Relaxed surfaces of ZrCu2Si2 (I4/mmm)

Miller indices refer to the conventional cell with roughly a = 3.8 Å, c = 10.2 Å. A slab's termination, or an adsorbate's site, needn't be the most stable one. Unless it was free, the lattice is the bulk crystal's, which may come from another functional.

A (001) slab (8 Cu, 8 Si and 4 Zr atoms), relaxed in r2SCAN with the first 11 atoms held:
20
Lattice="5.2965 0 0 0 5.2965 0 0 0 25.158" pbc="T T F"
Si 0 0 6.282
Zr 2.648 0 7.569
Zr 0 2.648 7.569
Si 2.648 2.648 8.27
Si 0 0 8.564
Cu 1.324 1.324 9.931
Cu 3.972 1.324 9.931
Cu 1.324 3.972 9.931
Cu 3.972 3.972 9.931
Si 2.648 0 11.329
Si 0 2.648 11.329
Zr 2.648 2.648 12.466
Zr 0 0 12.551
Si 2.648 0 13.629
Si 0 2.648 13.629
Cu 1.286 1.286 14.979
Cu 4.011 1.286 14.979
Cu 1.286 4.011 14.979
Cu 4.011 4.011 14.979
Si 2.648 2.648 16.207

A (001) slab with CH3 added as an adsorbate (1 C, 16 Cu, 3 H, 16 Si and 8 Zr atoms), relaxed in r2SCAN with the first 22 atoms held:
44
Lattice="5.2965 5.2965 0 -5.2965 5.2965 0 0 0 25.158" pbc="T T F"
Si 0 0 6.282
Si 0 5.296 6.282
Zr 0 2.648 7.569
Zr -2.648 5.296 7.569
Zr 2.648 5.296 7.569
Zr 0 7.945 7.569
Si -2.648 2.648 8.27
Si 2.648 2.648 8.27
Si 0 0 8.564
Si 0 5.296 8.564
Cu -1.324 1.324 9.931
Cu 1.324 1.324 9.931
Cu -3.972 3.972 9.931
Cu -1.324 3.972 9.931
Cu 1.324 3.972 9.931
Cu 3.972 3.972 9.931
Cu -1.324 6.621 9.931
Cu 1.324 6.621 9.931
Si 0 2.648 11.329
Si -2.648 5.296 11.329
Si 2.648 5.296 11.329
Si 0 7.945 11.329
Zr 2.648 2.648 12.394
Zr -2.648 2.648 12.495
Zr 0 0 12.567
Zr 0 5.297 12.567
Si 0.009 2.648 13.634
Si -2.648 5.305 13.634
Si 2.649 5.288 13.634
Si -0.008 7.945 13.633
Cu -1.242 1.241 14.996
Cu 1.344 3.954 14.994
Cu -4.053 4.053 14.996
Cu -1.242 4.055 14.996
Cu 1.244 6.54 14.996
Cu -3.953 6.638 14.993
Cu -1.343 6.641 14.993
Cu -1.344 9.248 14.994
Si -2.646 2.648 16.13
Si 2.645 2.647 16.413
C 2.644 2.644 18.289
H 1.62 2.652 18.666
H 3.162 3.526 18.67
H -2.149 7.05 18.667
